Relaxed structures from a DFT study of these cases:
- bis(ethylbenzene)molybdenum adsorbed on a full inhibitor layer of acetic acid (bound by AcOH + OH* → C2H3O2* + H2O; 5.4 per nm²) on amorphous Al2O3 with 7.2 OH per nm²
- the reaction [C2H3O2]* + Mo(PhEt)2 → [C2H3O2]Mo(PhEt)* + PhEt (Mo(PhEt)2 = bis(ethylbenzene)molybdenum) at a full inhibitor layer of acetic acid (bound by AcOH + OH* → C2H3O2* + H2O; 5.4 per nm²) on amorphous Al2O3 with 7.2 OH per nm²
- the reaction O-H* + Mo(PhEt)2 → O-Mo(PhEt)(PhEt·H)* (Mo(PhEt)2 = bis(ethylbenzene)molybdenum) at a full inhibitor layer of acetic acid (bound by AcOH + OH* → C2H3O2* + H2O; 5.4 per nm²) on amorphous Al2O3 with 7.2 OH per nm²
- bis(ethylbenzene)molybdenum adsorbed on a full inhibitor layer of acetic acid (bound by AcOH + OH* → C2H3O2* + H2O; 5.4 per nm²), less one molecule per cell, on amorphous Al2O3 with 7.2 OH per nm²
- the reaction [C2H3O2]* + Mo(PhEt)2 → [C2H3O2]Mo(PhEt)* + PhEt (Mo(PhEt)2 = bis(ethylbenzene)molybdenum) at a full inhibitor layer of acetic acid (bound by AcOH + OH* → C2H3O2* + H2O; 5.4 per nm²), less one molecule per cell, on amorphous Al2O3 with 7.2 OH per nm²
- the reaction O-H* + Mo(PhEt)2 → O-Mo(PhEt)(PhEt·H)* (Mo(PhEt)2 = bis(ethylbenzene)molybdenum) at a full inhibitor layer of acetic acid (bound by AcOH + OH* → C2H3O2* + H2O; 5.4 per nm²), less one molecule per cell, on amorphous Al2O3 with 7.2 OH per nm²

They can include metastable forms and reference structures, such as a clean host or a free molecule. Learned potentials proposed many of the starting structures, and made any amorphous part.

A slab (Al36C26H44MoO66), relaxed in r2SCAN+rVV10 with the first 52 atoms held:
173
Lattice="10.3634 0 0 -0.0736 10.699 0 0 0 32.5" pbc="T T F"
H 0.559 4.656 6
H 9.607 0.713 6.199
H 5.632 10.403 6.731
O 0.467 5.129 6.829
O 9.748 10.666 6.761
H 9.216 6.821 7.071
O 5.081 10.394 7.52
H 5.85 3.325 7.611
H 1.074 0.032 7.696
O 8.667 6.339 7.703
O 9.895 2.857 7.856
O 7.309 9.059 7.923
O 7.394 1.112 8.008
O 5.21 2.731 8.013
O 2.407 3.369 8.13
Al 9.449 4.684 8.081
Al 1.776 5.05 8.104
O 2.843 6.349 8.106
Al 8.641 10.293 8.097
O 1.708 0.529 8.281
Al 1.059 2.227 8.485
Al 5.694 1.061 8.626
O 7.882 4.029 8.639
O 9.609 8.793 8.656
Al 8.473 2.212 8.85
Al 5.698 9.097 8.78
Al 8.071 7.672 8.858
O 3.776 9.044 9.201
Al 3.864 3.176 9.336
O 0.419 4.942 9.326
O 9.387 0.712 9.424
Al 3.141 7.388 9.432
O 4.031 1.361 9.509
O 6.329 7.542 9.528
Al 2.936 10.63 9.5
O 5.972 10.427 9.972
Al 6.879 4.149 10.114
O 0.801 2.328 10.245
O 5.134 4.168 10.174
Al 10.305 8.272 10.16
O 1.593 7.613 10.329
O 9.011 7.104 10.36
O 7.605 2.534 10.503
O 2.728 4.054 10.619
Al 0.226 0.58 10.739
O 4.096 6.629 10.674
Al 0.954 4.024 10.781
O 1.936 10.629 10.955
O 7.274 5.504 11.122
Al 5.875 6.843 11.183
O 9.971 9.604 11.252
Al 4.009 4.947 11.604
Al 5.898 10.169 11.629
Al 8.888 5.912 11.697
O 10.017 4.533 11.914
Al 8.056 1.886 12.096
Al 2.022 7.315 12.097
O 6.391 8.496 12.13
O 9.726 1.279 12.22
O 2.427 5.657 12.537
O 4.441 10.633 12.504
O 6.897 0.633 12.577
O 5.297 5.919 12.621
O 0.349 7.484 12.749
Al 2.597 10.439 12.684
O 4.446 3.62 12.838
Al 10.107 9.144 12.909
O 2.921 8.568 13.014
O 7.693 3.234 13.202
O 2.323 1.478 13.303
O 8.58 5.979 13.474
O 0.909 10.246 13.538
Al 0.442 1.28 13.679
Al 6.021 3.454 13.732
Al 6.972 8.549 13.834
Al 3.529 2.548 13.943
Al 9.364 4.313 13.868
O 8.758 8.613 13.924
Al 5.564 0.368 14
O 0.078 2.928 14.229
Al 2.115 5.401 14.257
Al 5.149 6.078 14.331
Al 9.797 6.967 14.424
O 5.193 2 14.461
O 0.411 5.469 14.627
Al 3.735 8.322 14.648
O 5.6 7.755 14.651
O 3.463 6.462 14.792
O 6.83 10.098 14.783
O 2.7 3.833 14.876
O 4.185 10.098 14.916
O 6.012 4.706 15.03
O 9.606 0.867 15.167
O 0.854 7.909 15.311
H 2.042 3.44 15.509
Al 8.326 10.426 15.648
H 3.689 10.585 15.601
O 8.614 3.897 15.673
Al 9.755 2.546 15.892
O 2.93 1.381 16.081
O 8.78 6.941 16.067
O 2.752 8.515 16.214
C 1.587 8.018 16.323
Al 7.074 4.303 16.485
O 9.112 9.085 16.498
O 1.142 2.573 16.591
C 1.903 1.53 16.754
H 4.985 6.672 16.831
C 8.671 7.928 16.837
O 6.306 2.716 16.954
H 3.753 4.534 17.013
O 7.823 0.394 17.238
H 5.201 0.462 17.213
H 0.561 10.663 17.381
O 9.201 2.09 17.641
H 0.52 6.691 17.615
C 4.468 6.433 17.748
C 1.161 7.571 17.684
C 1.497 0.51 17.775
C 3.811 5.204 17.861
O 6.878 5.25 17.868
H 2.23 10.502 17.948
C 8.5 1.121 18.029
C 5.78 2.364 18.077
C 5.159 0.993 18.158
C 8.07 7.811 18.182
H 0.596 8.376 18.158
H 7.517 6.869 18.255
H 2.034 7.359 18.294
H 7.46 8.697 18.366
H 4.127 1.112 18.485
H 1.186 0.998 18.699
H 5.208 8.24 18.73
H 5.666 0.407 18.927
C 4.733 7.276 18.861
H 8.884 7.824 18.913
O 5.737 3.052 19.112
C 3.334 4.794 19.154
H 2.807 3.858 19.278
Mo 5.493 5.242 19.405
C 8.448 0.794 19.482
H 8.369 10.412 19.616
H 8.317 3.418 19.835
H 7.522 1.195 19.903
H 9.275 1.256 20.013
H 8.194 5.947 20.116
C 4.086 6.951 20.098
H 3.041 9.491 20.125
C 3.331 5.767 20.191
C 7.514 5.239 20.572
C 8.101 3.875 20.812
H 1.992 8.446 21.086
C 2.958 8.954 21.073
H 2.902 5.5 21.15
C 4.103 7.948 21.218
H 5.057 8.486 21.214
H 9.088 3.979 21.295
C 6.46 5.732 21.353
C 7.217 2.988 21.624
C 5.511 4.724 21.71
H 6.367 6.766 21.658
H 5.68 0.529 21.884
H 7.587 2.006 21.894
H 2.972 9.688 21.881
H 4.078 2.454 21.987
C 5.976 3.361 21.971
H 4.028 7.437 22.183
H 4.647 5.026 22.29
C 4.977 2.444 22.619
C 5.427 1.008 22.834
H 4.636 0.421 23.305
H 6.305 0.955 23.48
H 4.66 2.879 23.575

A slab (Al36C10H24O66), relaxed in r2SCAN+rVV10 with the first 52 atoms held:
136
Lattice="10.3634 0 0 -0.0736 10.699 0 0 0 27.5" pbc="T T F"
H 0.559 4.656 6
H 9.607 0.713 6.199
H 5.632 10.403 6.731
O 0.467 5.129 6.829
O 9.748 10.666 6.761
H 9.216 6.821 7.071
O 5.081 10.394 7.52
H 5.85 3.325 7.611
H 1.074 0.032 7.696
O 8.667 6.339 7.703
O 9.895 2.857 7.856
O 7.309 9.059 7.923
O 7.394 1.112 8.008
O 5.21 2.731 8.013
O 2.407 3.369 8.13
Al 9.449 4.684 8.081
Al 1.776 5.05 8.104
O 2.843 6.349 8.106
Al 8.641 10.293 8.097
O 1.708 0.529 8.281
Al 1.059 2.227 8.485
Al 5.694 1.061 8.626
O 7.882 4.029 8.639
O 9.609 8.793 8.656
Al 8.473 2.212 8.85
Al 5.698 9.097 8.78
Al 8.071 7.672 8.858
O 3.776 9.044 9.201
Al 3.864 3.176 9.336
O 0.419 4.942 9.326
O 9.387 0.712 9.424
Al 3.141 7.388 9.432
O 4.031 1.361 9.509
O 6.329 7.542 9.528
Al 2.936 10.63 9.5
O 5.972 10.427 9.972
Al 6.879 4.149 10.114
O 0.801 2.328 10.245
O 5.134 4.168 10.174
Al 10.305 8.272 10.16
O 1.593 7.613 10.329
O 9.011 7.104 10.36
O 7.605 2.534 10.503
O 2.728 4.054 10.619
Al 0.226 0.58 10.739
O 4.096 6.629 10.674
Al 0.954 4.024 10.781
O 1.936 10.629 10.955
O 7.274 5.504 11.122
Al 5.875 6.843 11.183
O 9.971 9.604 11.252
Al 4.009 4.947 11.604
Al 5.892 10.17 11.638
Al 8.894 5.9 11.676
O 10.04 4.502 11.927
Al 8.068 1.858 12.103
Al 1.975 7.302 12.1
O 6.369 8.489 12.132
O 9.755 1.267 12.288
O 2.432 5.662 12.549
O 4.408 10.595 12.513
O 6.837 0.681 12.561
O 5.271 5.948 12.622
O 0.297 7.475 12.737
Al 2.564 10.399 12.671
O 4.536 3.628 12.793
Al 10.045 9.137 12.919
O 2.874 8.532 13.029
O 2.337 1.441 13.214
O 7.725 3.2 13.22
O 8.569 5.899 13.417
O 0.896 10.181 13.567
Al 0.477 1.18 13.843
Al 3.514 2.578 13.757
Al 6.068 3.454 13.773
Al 9.464 4.284 13.8
Al 6.902 8.546 13.86
O 8.685 8.595 13.916
Al 5.423 0.373 14.015
O 0.197 2.885 14.344
Al 2.102 5.405 14.273
Al 5.084 6.12 14.316
Al 9.662 6.959 14.414
O 5.111 2.034 14.508
O 0.399 5.511 14.589
H 1.533 3.328 14.657
O 2.51 3.719 14.691
O 5.479 7.796 14.659
Al 3.617 8.317 14.69
O 6.672 10.101 14.712
O 3.422 6.424 14.875
O 6.089 4.816 14.987
O 4.013 10.127 14.969
O 9.381 0.889 15.2
O 8.701 3.977 15.535
O 0.404 7.997 15.497
H 3.31 10.604 15.453
Al 7.997 10.588 15.747
O 1.829 1.003 15.758
O 8.285 6.741 15.754
Al 9.636 2.528 15.965
Al 7.537 5.144 16.031
O 2.466 8.507 16.12
H 8.343 7.42 16.446
C 1.249 8.264 16.388
O 7.063 0.96 16.841
C 1.773 1.756 16.757
O 8.261 9.276 16.909
O 0.777 2.521 17
H 3.826 2.083 17.165
H 5.654 9.203 17.452
O 8.649 2.326 17.572
C 7.547 1.75 17.723
C 2.927 1.79 17.713
O 6.866 5.081 17.676
H 6.353 7.633 17.765
C 0.819 8.341 17.813
H 0.219 9.246 17.949
H 3.1 0.784 18.099
H 0.165 7.5 18.054
C 6.309 8.657 18.138
C 7.665 9.309 18.116
H 2.745 2.48 18.532
O 8.808 5.831 18.482
H 1.679 8.367 18.475
H 5.983 2.761 18.678
C 7.66 5.466 18.667
C 6.732 2.009 18.941
H 5.892 8.674 19.142
O 8.172 9.845 19.072
H 6.225 1.1 19.256
H 7.359 2.399 19.738
C 7.016 5.474 20.024
H 6.269 4.691 20.124
H 6.507 6.433 20.148
H 7.777 5.394 20.797

A slab (Al36C26H44MoO66), relaxed in r2SCAN+rVV10 with the first 52 atoms held:
173
Lattice="10.3634 0 0 -0.0736 10.699 0 0 0 32.5" pbc="T T F"
H 0.559 4.656 6
H 9.607 0.713 6.199
H 5.632 10.403 6.731
O 0.467 5.129 6.829
O 9.748 10.666 6.761
H 9.216 6.821 7.071
O 5.081 10.394 7.52
H 5.85 3.325 7.611
H 1.074 0.032 7.696
O 8.667 6.339 7.703
O 9.895 2.857 7.856
O 7.309 9.059 7.923
O 7.394 1.112 8.008
O 5.21 2.731 8.013
O 2.407 3.369 8.13
Al 9.449 4.684 8.081
Al 1.776 5.05 8.104
O 2.843 6.349 8.106
Al 8.641 10.293 8.097
O 1.708 0.529 8.281
Al 1.059 2.227 8.485
Al 5.694 1.061 8.626
O 7.882 4.029 8.639
O 9.609 8.793 8.656
Al 8.473 2.212 8.85
Al 5.698 9.097 8.78
Al 8.071 7.672 8.858
O 3.776 9.044 9.201
Al 3.864 3.176 9.336
O 0.419 4.942 9.326
O 9.387 0.712 9.424
Al 3.141 7.388 9.432
O 4.031 1.361 9.509
O 6.329 7.542 9.528
Al 2.936 10.63 9.5
O 5.972 10.427 9.972
Al 6.879 4.149 10.114
O 0.801 2.328 10.245
O 5.134 4.168 10.174
Al 10.305 8.272 10.16
O 1.593 7.613 10.329
O 9.011 7.104 10.36
O 7.605 2.534 10.503
O 2.728 4.054 10.619
Al 0.226 0.58 10.739
O 4.096 6.629 10.674
Al 0.954 4.024 10.781
O 1.936 10.629 10.955
O 7.274 5.504 11.122
Al 5.875 6.843 11.183
O 9.971 9.604 11.252
Al 4.009 4.947 11.604
Al 5.891 10.167 11.632
Al 8.89 5.906 11.693
O 10.043 4.509 11.934
Al 8.065 1.861 12.098
Al 1.979 7.299 12.101
O 6.366 8.486 12.122
O 9.753 1.27 12.284
O 6.832 0.686 12.547
O 4.401 10.596 12.486
O 2.44 5.662 12.556
O 5.277 5.95 12.627
Al 2.564 10.393 12.668
O 4.53 3.636 12.791
O 0.309 7.473 12.753
Al 10.04 9.127 12.921
O 2.884 8.529 13.023
O 2.332 1.438 13.204
O 7.714 3.201 13.21
O 8.573 5.898 13.445
O 0.893 10.175 13.573
Al 3.503 2.582 13.749
Al 0.479 1.181 13.825
Al 6.063 3.45 13.768
Al 9.485 4.283 13.808
Al 6.905 8.538 13.841
O 8.68 8.562 13.913
Al 5.409 0.381 13.983
O 0.22 2.881 14.345
Al 2.115 5.409 14.285
Al 5.099 6.112 14.324
O 5.096 2.035 14.484
Al 9.675 6.958 14.458
H 1.526 3.33 14.65
O 0.413 5.509 14.602
O 2.513 3.722 14.693
O 5.505 7.784 14.667
Al 3.635 8.309 14.679
O 6.654 10.093 14.664
O 3.439 6.424 14.882
O 4.023 10.131 14.937
O 6.099 4.806 15.003
O 9.384 0.885 15.175
O 8.701 3.919 15.513
H 3.342 10.601 15.454
O 0.368 8.03 15.567
Al 7.916 10.697 15.691
O 1.861 1.048 15.764
O 8.408 6.66 15.853
Al 9.642 2.502 15.969
Al 7.567 5.1 16.024
O 2.464 8.568 16.06
C 1.225 8.541 16.327
O 6.896 1.162 16.583
H 8.569 7.099 16.716
C 1.793 1.806 16.757
O 8.217 9.513 16.938
O 0.755 2.512 17.023
H 3.754 2.47 17.142
H 0.432 10.19 17.337
H 5.663 9.736 17.396
C 7.391 1.812 17.565
O 8.586 2.197 17.552
C 0.8 9.195 17.598
C 2.967 1.929 17.677
O 7.044 5.047 17.705
C 7.563 8.78 17.799
H 3.354 0.934 17.903
H 1.208 6.472 18.001
H -0.027 8.658 18.051
C 6.165 9.177 18.185
O 8.091 7.784 18.281
H 1.639 9.279 18.285
H 5.597 8.285 18.444
H 6.01 3.066 18.527
H 2.706 2.465 18.588
C 6.488 2.101 18.716
O 9.03 4.783 18.686
H 2.994 4.868 18.655
H 5.71 1.346 18.787
C 7.836 5.079 18.76
C 1.377 6.269 19.051
H 6.219 9.804 19.079
C 2.374 5.318 19.424
H 0.764 1.529 19.505
H 7.047 2.177 19.647
H 8.927 2.659 19.826
H 10.027 7.421 19.757
H 6.334 6.121 19.856
C 7.169 5.449 20.04
C 0.502 6.802 20.044
Mo 0.416 4.619 20.15
H 4.169 3.635 20.312
H 2.863 0.697 20.487
C 0.541 1.993 20.461
H 6.774 4.546 20.514
C 9.708 2.783 20.562
H 7.895 5.899 20.715
H 0.964 9.66 20.721
C 2.548 4.924 20.792
C 3.619 3.956 21.205
C 2.343 0.543 21.44
C 0.637 6.383 21.401
H 2.5 9.068 21.356
C 1.717 9.817 21.496
C 1.252 1.57 21.586
H 3.16 3.059 21.631
C 1.662 5.455 21.764
C 9.463 3.364 21.859
H 5.011 5.485 21.89
H 8.557 3.935 22.029
H 10.295 6.731 22.145
H 3.087 0.678 22.231
C 4.584 4.542 22.235
H 5.402 3.85 22.454
H 1.238 9.626 22.458
H 1.711 5.076 22.778
C 0.874 2.028 22.855
C 10.186 2.925 22.974
H 4.065 4.744 23.173
H 1.409 1.686 23.734
H 9.908 3.297 23.955

A slab (Al36C18H34MoO66), relaxed in r2SCAN+rVV10 with the first 52 atoms held:
155
Lattice="10.3634 0 0 -0.0736 10.699 0 0 0 32.5" pbc="T T F"
H 0.559 4.656 6
H 9.607 0.713 6.199
H 5.632 10.403 6.731
O 0.467 5.129 6.829
O 9.748 10.666 6.761
H 9.216 6.821 7.071
O 5.081 10.394 7.52
H 5.85 3.325 7.611
H 1.074 0.032 7.696
O 8.667 6.339 7.703
O 9.895 2.857 7.856
O 7.309 9.059 7.923
O 7.394 1.112 8.008
O 5.21 2.731 8.013
O 2.407 3.369 8.13
Al 9.449 4.684 8.081
Al 1.776 5.05 8.104
O 2.843 6.349 8.106
Al 8.641 10.293 8.097
O 1.708 0.529 8.281
Al 1.059 2.227 8.485
Al 5.694 1.061 8.626
O 7.882 4.029 8.639
O 9.609 8.793 8.656
Al 8.473 2.212 8.85
Al 5.698 9.097 8.78
Al 8.071 7.672 8.858
O 3.776 9.044 9.201
Al 3.864 3.176 9.336
O 0.419 4.942 9.326
O 9.387 0.712 9.424
Al 3.141 7.388 9.432
O 4.031 1.361 9.509
O 6.329 7.542 9.528
Al 2.936 10.63 9.5
O 5.972 10.427 9.972
Al 6.879 4.149 10.114
O 0.801 2.328 10.245
O 5.134 4.168 10.174
Al 10.305 8.272 10.16
O 1.593 7.613 10.329
O 9.011 7.104 10.36
O 7.605 2.534 10.503
O 2.728 4.054 10.619
Al 0.226 0.58 10.739
O 4.096 6.629 10.674
Al 0.954 4.024 10.781
O 1.936 10.629 10.955
O 7.274 5.504 11.122
Al 5.875 6.843 11.183
O 9.971 9.604 11.252
Al 4.009 4.947 11.604
Al 5.892 10.162 11.63
Al 8.89 5.906 11.69
O 10.041 4.506 11.93
Al 8.066 1.856 12.096
Al 1.976 7.293 12.102
O 6.368 8.488 12.128
O 9.756 1.269 12.29
O 4.404 10.597 12.484
O 6.837 0.674 12.551
O 2.441 5.659 12.566
O 5.276 5.952 12.628
O 0.303 7.468 12.744
Al 2.565 10.393 12.667
O 4.538 3.636 12.787
Al 10.039 9.125 12.92
O 2.883 8.529 13.017
O 2.345 1.431 13.222
O 7.708 3.202 13.191
O 8.569 5.892 13.44
O 0.893 10.172 13.569
Al 3.515 2.586 13.747
Al 0.482 1.175 13.844
Al 6.068 3.459 13.768
Al 9.483 4.275 13.794
Al 6.908 8.556 13.851
O 8.68 8.562 13.909
Al 5.421 0.389 13.975
O 0.225 2.882 14.347
Al 2.115 5.407 14.301
Al 5.1 6.121 14.324
Al 9.672 6.95 14.444
O 5.109 2.038 14.487
O 0.407 5.498 14.595
H 1.54 3.326 14.651
O 2.523 3.716 14.697
O 5.503 7.796 14.663
Al 3.635 8.311 14.671
O 6.656 10.112 14.693
O 3.44 6.433 14.884
O 4.024 10.135 14.927
O 6.097 4.817 15.005
O 9.37 0.897 15.192
H 3.33 10.586 15.435
O 8.68 3.894 15.478
O 0.393 8.01 15.531
Al 7.985 0.009 15.735
O 1.709 1.027 15.73
O 8.398 6.668 15.836
Al 9.657 2.517 15.965
Al 7.577 5.096 16.008
O 2.47 8.584 16.057
C 1.233 8.49 16.327
O 6.951 1.173 16.695
H 8.603 7.067 16.707
C 1.748 1.717 16.767
O 8.235 9.493 16.949
O 0.81 2.581 17.055
H 5.664 9.634 17.283
H 3.396 0.622 17.527
H 3.576 2.397 17.55
H 0.393 10.034 17.459
O 8.699 2.185 17.596
C 0.795 9.035 17.643
C 2.882 1.566 17.71
C 7.505 1.795 17.665
O 7.168 4.983 17.725
C 7.576 8.734 17.788
H 2.527 6.787 17.88
H 3.935 4.719 18.011
O 9.354 4.836 18.135
H -0.02 8.443 18.052
C 6.127 9.035 18.065
H 5.591 8.094 18.198
O 8.132 7.785 18.327
H 1.636 9.1 18.328
C 8.185 4.931 18.567
H 2.528 1.651 18.736
H 6.073 2.934 18.692
Mo 0.986 4.403 18.723
C 2.365 6.085 18.688
C 3.157 4.895 18.751
C 6.691 2.05 18.883
H 6.061 9.574 19.014
H 6.022 1.213 19.073
H 0.735 7.2 19.624
H 7.327 2.255 19.739
C 1.382 6.335 19.694
H 3.517 3.058 19.849
C 2.93 3.97 19.797
C 7.863 5.042 20.014
H 6.831 4.759 20.216
H 7.983 6.095 20.287
H 8.564 4.46 20.611
C 1.851 4.136 20.713
C 1.106 5.357 20.684
H 1.823 2.111 21.387
H 0.299 5.511 21.393
C 1.593 3.109 21.778
H 0.526 3.105 22.029
H 3.483 3.353 22.816
C 2.415 3.365 23.043
H 2.179 4.344 23.464
H 2.22 2.609 23.807

A slab (Al36C26H44MoO66), relaxed in r2SCAN+rVV10 with the first 52 atoms held:
173
Lattice="10.3634 0 0 -0.0736 10.699 0 0 0 32.5" pbc="T T F"
H 0.559 4.656 6
H 9.607 0.713 6.199
H 5.632 10.403 6.731
O 0.467 5.129 6.829
O 9.748 10.666 6.761
H 9.216 6.821 7.071
O 5.081 10.394 7.52
H 5.85 3.325 7.611
H 1.074 0.032 7.696
O 8.667 6.339 7.703
O 9.895 2.857 7.856
O 7.309 9.059 7.923
O 7.394 1.112 8.008
O 5.21 2.731 8.013
O 2.407 3.369 8.13
Al 9.449 4.684 8.081
Al 1.776 5.05 8.104
O 2.843 6.349 8.106
Al 8.641 10.293 8.097
O 1.708 0.529 8.281
Al 1.059 2.227 8.485
Al 5.694 1.061 8.626
O 7.882 4.029 8.639
O 9.609 8.793 8.656
Al 8.473 2.212 8.85
Al 5.698 9.097 8.78
Al 8.071 7.672 8.858
O 3.776 9.044 9.201
Al 3.864 3.176 9.336
O 0.419 4.942 9.326
O 9.387 0.712 9.424
Al 3.141 7.388 9.432
O 4.031 1.361 9.509
O 6.329 7.542 9.528
Al 2.936 10.63 9.5
O 5.972 10.427 9.972
Al 6.879 4.149 10.114
O 0.801 2.328 10.245
O 5.134 4.168 10.174
Al 10.305 8.272 10.16
O 1.593 7.613 10.329
O 9.011 7.104 10.36
O 7.605 2.534 10.503
O 2.728 4.054 10.619
Al 0.226 0.58 10.739
O 4.096 6.629 10.674
Al 0.954 4.024 10.781
O 1.936 10.629 10.955
O 7.274 5.504 11.122
Al 5.875 6.843 11.183
O 9.971 9.604 11.252
Al 4.009 4.947 11.604
Al 5.873 10.165 11.632
Al 8.894 5.909 11.682
O 10.036 4.519 11.907
Al 8.046 1.864 12.086
Al 1.994 7.295 12.107
O 6.401 8.508 12.118
O 9.718 1.261 12.23
O 4.412 10.604 12.543
O 6.839 0.666 12.554
O 2.441 5.642 12.557
O 5.267 5.947 12.628
O 0.317 7.462 12.733
Al 2.564 10.412 12.703
O 4.506 3.61 12.791
Al 10.06 9.111 12.919
O 2.876 8.557 13.034
O 7.716 3.201 13.189
O 2.347 1.424 13.396
O 8.595 5.904 13.435
O 0.872 10.218 13.541
Al 0.409 1.225 13.717
Al 6.071 3.469 13.737
Al 3.552 2.58 13.844
Al 9.486 4.284 13.779
Al 6.942 8.597 13.845
Al 5.517 0.398 14.004
O 8.721 8.558 13.954
O 0.155 2.888 14.212
Al 2.143 5.383 14.286
Al 5.126 6.143 14.345
O 5.175 2.041 14.507
Al 9.706 6.931 14.452
O 0.447 5.498 14.606
O 5.524 7.836 14.596
Al 3.677 8.328 14.667
O 6.787 10.153 14.74
O 3.442 6.471 14.841
O 2.749 3.796 14.877
O 6.135 4.809 14.925
O 4.109 10.144 14.959
O 9.549 0.865 15.23
O 0.541 8.006 15.428
O 8.745 3.975 15.527
H 2.124 3.444 15.574
Al 8.114 10.618 15.795
Al 9.795 2.576 15.888
O 8.467 6.652 15.898
H 3.944 10.392 15.875
Al 7.544 5.123 16.008
O 2.561 8.546 16.136
H 8.25 7.48 16.368
C 1.379 8.134 16.355
O 1.079 2.762 16.662
O 7.271 1.011 16.918
O 8.329 9.196 16.878
H 1.104 0.144 16.99
O 5.672 6.43 17.073
C 1.898 2.068 17.445
O 8.947 2.317 17.556
O 2.995 2.502 17.748
O 6.943 4.729 17.662
C 7.833 1.782 17.775
C 5.899 5.496 17.85
H 0.232 7.061 17.797
C 1 7.832 17.766
C 1.407 0.717 17.87
H 0.6 8.739 18.228
C 8.406 9.279 18.203
H 1.872 7.52 18.337
H 2.185 0.187 18.416
H 0.513 0.819 18.486
H 9.779 4.188 18.489
H 8.303 7.171 18.582
H 4.358 4.329 18.659
H 6.777 8.028 18.716
H 6.084 2.311 18.835
O 8.881 10.243 18.774
H 1.875 4.45 18.851
C 7.846 8.098 18.932
C 5.001 5.153 18.989
C 7.114 2.026 19.054
H 4.375 6.004 19.243
C 10.146 4.749 19.337
H 7.09 1.085 19.607
H 7.619 2.79 19.638
C 1.173 4.888 19.552
H 5.568 4.806 19.853
H 8.018 8.202 20
H 8.163 5.166 20.11
C 9.228 5.292 20.27
H 9.641 1.182 20.474
H 3.669 3.045 20.592
H 1.75 1.36 20.666
C 1.64 5.599 20.688
H 2.706 5.698 20.868
H 3.972 1.37 21.032
C 10.078 1.728 21.302
C 1.125 1.818 21.422
C 4.032 2.398 21.392
Mo 0.273 3.941 21.42
C 9.702 6.014 21.395
H 2.035 8.608 21.484
H 5.087 2.619 21.57
C 0.731 6.181 21.612
H 0.376 8.893 22.002
H 9 6.438 22.106
H 8.169 2.274 22.186
C 9.248 2.337 22.275
C 1.343 8.501 22.323
C 1.726 2.525 22.493
C 3.222 2.604 22.665
C 1.229 7.033 22.744
H 3.458 3.579 23.101
H 2.204 6.663 23.075
H 1.704 9.124 23.143
H 3.524 1.859 23.413
C 9.831 3.04 23.354
C 0.877 3.142 23.455
H 0.548 6.942 23.595
H 9.2 3.521 24.092
H 1.32 3.698 24.274
